Relaxed point defects in Ba2PtSi3 (Fmmm)

Each is one defect in a periodic cell, named by the atoms that it adds and removes. Nearby atoms may have rearranged, and its site needn't be the most stable one. Unless it was free, the lattice is the bulk crystal's, which may come from another functional.

One Ba vacancy (Ba15Pt8Si24), relaxed in r2SCAN:
47
Lattice="0 10.0771 0 8.3891 -5.0385 -7.2555 -16.7782 -20.1541 0" pbc="T T T"
Si -6.317 -15.149 -6.052
Si 6.317 5.005 -6.052
Si -6.306 -20.101 -6.049
Si -2.121 -10.071 -6.037
Si -2.085 -5.052 -6.033
Si 2.085 -5.052 -6.033
Si 2.121 0.006 -6.037
Si 6.306 0.053 -6.049
Si -8.389 -20.119 -4.847
Pt -8.389 -15.171 -4.812
Pt -4.219 -10.075 -4.836
Si 0 -10.082 -4.844
Si -4.203 -5.043 -4.827
Pt 0 -5.025 -4.816
Pt 4.219 0.002 -4.836
Si 4.203 5.034 -4.827
Ba -10.418 -12.604 -3.73
Ba -6.36 -12.604 -3.73
Ba -10.497 -17.631 -3.616
Ba -6.282 -7.554 -3.616
Ba -2.108 -2.516 -3.639
Ba 2.108 -2.516 -3.639
Ba -2.029 -7.565 -3.526
Ba 2.029 2.512 -3.526
Si -12.592 -20.159 -2.428
Pt -12.608 -15.113 -2.419
Pt -8.389 -10.064 -2.44
Si -4.186 -10.082 -2.428
Si -8.389 -5.044 -2.411
Pt -4.17 -5.036 -2.419
Si 0 -5.004 -2.409
Pt 0 -0.056 -2.444
Si -14.695 -15.063 -1.206
Si -10.511 -15.109 -1.218
Si -14.706 -10.11 -1.204
Si -10.474 -10.091 -1.223
Si -6.304 -10.091 -1.223
Si -6.268 -5.032 -1.218
Si -2.084 -4.986 -1.206
Si -2.072 -0.033 -1.204
Ba -12.553 -12.614 0
Ba -8.389 -7.568 0
Ba -12.677 -7.529 0
Ba -8.389 -2.506 0
Ba -4.225 -2.537 0
Ba -4.102 2.548 0
Ba 0 7.635 0

One interstitial H atom (Ba12HPt6Si18), relaxed in r2SCAN with the lattice free:
37
Lattice="-0.0001 -5.0411 7.2578 0.0065 -0.002 -14.517 12.5916 -0.007 7.2529" pbc="T T T"
Ba 0.04 -2.523 -7.263
Ba 4.212 -2.504 -7.27
H 6.348 -1.702 -6.071
Si 2.118 -5.036 -6.042
Si 6.303 -0.121 -6.023
Pt 0.028 -5.031 -4.833
Si 4.228 -5.036 -4.828
Ba 2.128 -2.508 -3.635
Ba 6.338 -2.503 -3.601
Ba 10.53 -2.517 -3.634
Si 0.027 -5.033 -2.426
Pt 4.212 -5.032 -2.426
Si 6.323 -4.996 -1.268
Si 2.127 -5.017 -1.217
Si 10.527 -5.035 -1.21
Si 2.116 -0.016 -1.209
Si 10.518 -0.016 -1.208
Ba 4.22 -2.551 0.008
Ba 0.026 -2.498 -0.004
Ba 8.416 -2.499 0.01
Si 2.126 -5.031 1.22
Si 10.542 -5.025 1.206
Si 0.022 -5.024 2.426
Pt 4.214 -4.971 2.433
Si 8.47 -4.98 2.458
Ba 2.112 -2.501 3.641
Ba 6.323 -2.537 3.64
Ba 10.532 -2.51 3.634
Pt 0.025 -5.027 4.837
Si 4.216 -5.026 4.843
Pt 8.426 -5.028 4.869
Si 6.326 -5.034 6.063
Ba 8.429 -2.528 7.261
Si 6.326 -5.034 8.489
Si 10.51 -5.039 8.478
Pt 8.413 -5.035 9.681
Si 8.43 -5.029 12.088
